Relaxed crystal structures

MnAuSb (I-4m2), relaxed in r2SCAN:
{"group": "I-4m2", "cell": {"a": 4.724, "c": 6.001}, "sites": [["Mn", "2a", 0, 0, 0], ["Au", "2b", 0, 0, 0.5], ["Sb", "2c", 0, 0.5, 0.25]]}
